Relaxed crystal structures

Ca2Al2SnSi6O18(OH)2·2H2O (P21/c), relaxed in r2SCAN:
{"group": "P2_1/c", "cell": {"a": 7.469, "b": 7.731, "c": 15.799, "beta": 101.2}, "sites": [["Ca", "4e", 0.002, 0.1868, 0.7991], ["Al", "4e", 0.3158, 0.5255, 0.2295], ["Sn", "2a", 0, 0, 0], ["H", "4e", 0.1666, 0.5269, 0.8787], ["H", "4e", 0.2111, 0.6357, 0.3591], ["H", "4e", 0.2815, 0.0135, 0.3093], ["Si", "4e", 0.2877, 0.6717, 0.0445], ["Si", "4e", 0.3089, 0.1481, 0.1664], ["Si", "4e", 0.334, 0.2162, 0.4923], ["O", "4e", 0.1416, 0.0239, 0.1241], ["O", "4e", 0.1554, 0.0068, 0.3184], ["O", "4e", 0.1651, 0.6965, 0.4795], ["O", "4e", 0.1622, 0.1701, 0.9459], ["O", "4e", 0.178, 0.6065, 0.2985], ["O", "4e", 0.2287, 0.6474, 0.1369], ["O", "4e", 0.2357, 0.1878, 0.7144], ["O", "4e", 0.2705, 0.0142, 0.4931], ["O", "4e", 0.4115, 0.2229, 0.0912], ["O", "4e", 0.4503, 0.0398, 0.237], ["O", "4e", 0.4966, 0.2274, 0.4381]]}

Cs4SnBr6 (R-3c), relaxed in r2SCAN:
{"group": "R-3c", "cell": {"a": 13.786, "c": 17.392}, "sites": [["Cs", "6a", 0, 0, 0.25], ["Cs", "18e", 0.3753, 0, 0.25], ["Sn", "6b", 0, 0, 0], ["Br", "36f", 0.1903, 0.028, 0.1001]]}

Cs4SnO4 (P-43n), relaxed in r2SCAN:
{"group": "P-43n", "cell": {"a": 12.191}, "sites": [["Cs", "8e", 0.3327, 0.3327, 0.3327], ["Cs", "24i", 0.3383, 0.1433, 0.0716], ["Sn", "2a", 0, 0, 0], ["Sn", "6c", 0.25, 0.5, 0], ["O", "8e", 0.0938, 0.0938, 0.0938], ["O", "24i", 0.094, 0.3396, 0.4025]]}

SnB12Cl12 (R3), relaxed in r2SCAN:
{"group": "R3", "cell": {"a": 9.259, "c": 22.058}, "sites": [["Sn", "3a", 0, 0, 0.2128], ["B", "9b", 0.0341, 0.1231, 0.0598], ["B", "9b", -0.0335, -0.1251, -0.0619], ["B", "9b", 0.2036, 0.1473, 0.014], ["B", "9b", -0.2001, -0.145, -0.015], ["Cl", "9b", 0.0672, 0.2504, 0.1268], ["Cl", "9b", -0.064, -0.2559, -0.1255], ["Cl", "9b", 0.4132, 0.2962, 0.0311], ["Cl", "9b", -0.4142, -0.3038, -0.0272]]}

SnB12Cl12 (Cm), relaxed in r2SCAN:
{"group": "Cm", "cell": {"a": 15.32, "b": 9.342, "c": 9.393, "beta": 127.64}, "sites": [["Sn", "2a", 0, 0, 0], ["B", "2a", 0.2789, 0, 0.677], ["B", "2a", 0.32, 0, 0.0219], ["B", "2a", 0.4249, 0, 0.7874], ["B", "2a", 0.4666, 0, 0.1358], ["B", "4b", 0.2535, 0.0954, 0.8139], ["B", "4b", 0.3598, 0.1519, 0.8001], ["B", "4b", 0.3849, 0.1521, 0.0103], ["B", "4b", 0.4895, 0.0945, 0.9955], ["Cl", "2a", 0.1817, 0, 0.4366], ["Cl", "2a", 0.2691, 0, 0.15], ["Cl", "2a", 0.4771, 0, 0.6636], ["Cl", "2a", 0.564, 0, 0.3733], ["Cl", "4b", 0.1107, 0.2985, 0.0895], ["Cl", "4b", 0.1317, 0.1964, 0.7204], ["Cl", "4b", 0.349, 0.3201, 0.694], ["Cl", "4b", 0.4001, 0.321, 0.118]]}

Cs4SnO4 (P21/c), relaxed in r2SCAN:
{"group": "P2_1/c", "cell": {"a": 11.799, "b": 7.336, "c": 11.685, "beta": 111.49}, "sites": [["Cs", "4e", 0.0625, 0.0854, 0.203], ["Cs", "4e", 0.1562, 0.6143, 0.0829], ["Cs", "4e", 0.3703, 0.6641, 0.8918], ["Cs", "4e", 0.4233, 0.1767, 0.792], ["Sn", "4e", 0.2405, 0.1256, 0.9915], ["O", "4e", 0.0817, 0.2323, 0.9753], ["O", "4e", 0.2152, 0.5118, 0.3385], ["O", "4e", 0.3067, 0.5293, 0.6404], ["O", "4e", 0.3578, 0.1733, 0.5096]]}

Cs3KSnO4 (P21/c), relaxed in r2SCAN:
{"group": "P2_1/c", "cell": {"a": 11.505, "b": 7.072, "c": 11.666, "beta": 112.19}, "sites": [["Cs", "4e", 0.0508, 0.1043, 0.1939], ["Cs", "4e", 0.1697, 0.6179, 0.1014], ["K", "4e", 0.369, 0.6286, 0.8893], ["Cs", "4e", 0.4534, 0.1626, 0.8192], ["Sn", "4e", 0.2527, 0.1345, 1.0057], ["O", "4e", 0.0843, 0.2496, 0.957], ["O", "4e", 0.2507, 0.5468, 0.3759], ["O", "4e", 0.2939, 0.4975, 0.6656], ["O", "4e", 0.3813, 0.1663, 0.5322]]}

K3Sn(B12Br12)Br3 (R3), relaxed in r2SCAN:
{"group": "R3", "cell": {"a": 13.927, "c": 15.437}, "sites": [["K", "9b", 0.6063, -0.064, 0.068], ["Sn", "3a", 0, 0, 0.5358], ["Br", "9b", 0.162, 0.0009, 0.442], ["B", "9b", 0.0437, 0.0853, 0.0228], ["B", "9b", -0.0443, -0.0852, -0.1516], ["B", "9b", 0.1386, 0.0673, -0.0439], ["B", "9b", -0.1384, -0.0667, -0.0849], ["Br", "9b", 0.0891, 0.1807, 0.1254], ["Br", "9b", -0.099, -0.1814, -0.2536], ["Br", "9b", 0.298, 0.1458, -0.0215], ["Br", "9b", -0.2977, -0.1427, -0.1091]]}

Cs3RbSnO4 (P21/c), relaxed in r2SCAN:
{"group": "P2_1/c", "cell": {"a": 11.612, "b": 7.225, "c": 11.665, "beta": 111.79}, "sites": [["Cs", "4e", 0.0582, 0.0927, 0.1993], ["Cs", "4e", 0.1629, 0.6154, 0.0915], ["Rb", "4e", 0.3688, 0.645, 0.8901], ["Cs", "4e", 0.4391, 0.1687, 0.8051], ["Sn", "4e", 0.247, 0.1288, 0.9986], ["O", "4e", 0.0825, 0.2406, 0.9661], ["O", "4e", 0.2325, 0.5289, 0.3553], ["O", "4e", 0.3002, 0.5157, 0.6537], ["O", "4e", 0.3712, 0.1729, 0.5216]]}

Cs6Rb2HfSnO8 (P21), relaxed in r2SCAN:
{"group": "P2_1", "cell": {"a": 11.619, "b": 7.234, "c": 11.711, "beta": 111.78}, "sites": [["Cs", "2a", 0.0578, 0.0927, 0.9476], ["Cs", "2a", 0.9428, 0.908, 0.5507], ["Cs", "2a", 0.1639, 0.6154, 0.842], ["Cs", "2a", 0.8371, 0.3864, 0.6564], ["Cs", "2a", 0.4409, 0.1723, 0.5569], ["Cs", "2a", 0.5587, 0.8302, 0.9458], ["Rb", "2a", 0.3689, 0.6458, 0.6409], ["Rb", "2a", 0.6323, 0.3566, 0.8602], ["Sn", "2a", 0.2474, 0.1302, 0.7489], ["Hf", "2a", 0.7517, 0.8717, 0.7509], ["O", "2a", 0.0826, 0.2412, 0.7162], ["O", "2a", 0.9148, 0.7632, 0.7815], ["O", "2a", 0.2368, 0.5269, 0.1076], ["O", "2a", 0.7659, 0.4735, 0.3937], ["O", "2a", 0.298, 0.5155, 0.4019], ["O", "2a", 0.7009, 0.4861, 0.0964], ["O", "2a", 0.3706, 0.1737, 0.2732], ["O", "2a", 0.628, 0.828, 0.2271]]}

Cs6Rb2HfSnO8 (P1), relaxed in r2SCAN:
{"group": "P1", "cell": {"a": 12.22, "b": 7.164, "c": 6.585, "alpha": 58.59, "beta": 112.19, "gamma": 100.09}, "sites": [["Cs", "1a", 0.058, 0.833, 0.398], ["Cs", "1a", 0.9305, 0.0734, 0.6545], ["Cs", "1a", 0.1416, 0.4329, 0.2767], ["Cs", "1a", 0.8458, 0.4693, 0.7833], ["Cs", "1a", 0.4393, 0.1326, 0.6109], ["Cs", "1a", 0.5435, 0.7484, 0.4456], ["Rb", "1a", 0.3393, 0.5894, 0.8708], ["Rb", "1a", 0.6468, 0.2945, 0.1948], ["Sn", "1a", 0.259, 0.0428, 0.0246], ["Hf", "1a", 0.7292, 0.8502, 0.0374], ["O", "1a", 0.1498, 0.248, 0.9785], ["O", "1a", 0.8418, 0.6506, 0.0881], ["O", "1a", 0.1921, -0.0283, 0.7499], ["O", "1a", 0.7906, 0.9158, 0.3138], ["O", "1a", 0.2842, 0.7692, 0.3536], ["O", "1a", 0.7056, 0.1248, 0.7154], ["O", "1a", 0.4161, 0.1719, 0.0312], ["O", "1a", 0.574, 0.7194, 1.0286]]}

Cs6Rb2HfSnO8 (Pc), relaxed in r2SCAN:
{"group": "Pc", "cell": {"a": 11.618, "b": 7.234, "c": 11.71, "beta": 111.79}, "sites": [["Cs", "2a", 0.0582, 0.8436, 0.1993], ["Cs", "2a", 0.9433, 0.6588, 0.8024], ["Cs", "2a", 0.1629, 0.3646, 0.0929], ["Cs", "2a", 0.836, 0.1357, 0.9073], ["Cs", "2a", 0.4393, 0.9215, 0.8058], ["Cs", "2a", 0.557, 0.5794, 0.1946], ["Rb", "2a", 0.368, 0.3943, 0.8907], ["Rb", "2a", 0.6314, 0.1053, 0.1101], ["Sn", "2a", 0.2469, 0.8795, 0.9993], ["Hf", "2a", 0.7512, 0.621, 0.0013], ["O", "2a", 0.0822, 0.9911, 0.9659], ["O", "2a", 0.9144, 0.5131, 0.0313], ["O", "2a", 0.2336, 0.2779, 0.3569], ["O", "2a", 0.7626, 0.2244, 0.6429], ["O", "2a", 0.2982, 0.2646, 0.654], ["O", "2a", 0.7012, 0.235, 0.3487], ["O", "2a", 0.3711, 0.9224, 0.5231], ["O", "2a", 0.6286, 0.5768, 0.477]]}

Cs4SnO4 (Fddd), relaxed in r2SCAN:
{"group": "Fddd", "origin": 2, "cell": {"a": 7.393, "b": 13.227, "c": 19.44}, "sites": [["Cs", "16g", 0.125, 0.125, 0.3187], ["Cs", "16g", 0.125, 0.125, 0.5238], ["Sn", "8a", 0.125, 0.125, 0.125], ["O", "32h", 0.024, 0.2851, 0.4333]]}

Cs3KSnO4 (Cc), relaxed in r2SCAN:
{"group": "Ia", "cell": {"a": 11.67, "b": 7.028, "c": 11.581, "beta": 111.99}, "sites": [["Cs", "4a", 0.0625, 0.1202, 0.203], ["Cs", "4a", 0.4368, 0.1181, 0.7992], ["K", "4a", 0.1405, 0.6314, 0.1113], ["Cs", "4a", 0.3541, 0.6247, 0.9124], ["Sn", "4a", 0.2528, 0.1173, 0.0034], ["O", "4a", 0.1226, 0.3061, 0.9894], ["O", "4a", 0.4132, 0.2447, 0.0369], ["O", "4a", 0.2026, 0.9807, 0.8429], ["O", "4a", 0.2795, 0.941, 0.1444]]}

Cs3KSnO4 (P-1), relaxed in r2SCAN:
{"group": "P-1", "cell": {"a": 12.256, "b": 6.992, "c": 6.444, "alpha": 62.48, "beta": 111.64, "gamma": 99.12}, "sites": [["Cs", "2i", 0.5576, 0.363, 0.3606], ["Cs", "2i", 0.9455, 0.7056, 0.5847], ["Cs", "2i", 0.8405, 0.1425, 0.8414], ["K", "2i", 0.6557, 0.93, 0.2728], ["Sn", "2i", 0.7622, 0.5675, 1.008], ["O", "2i", 0.6528, 0.7503, 1.0048], ["O", "2i", 0.7013, 0.5646, 0.6802], ["O", "2i", 0.775, 0.2703, 0.2778], ["O", "2i", 0.9211, 0.6914, 0.0625]]}
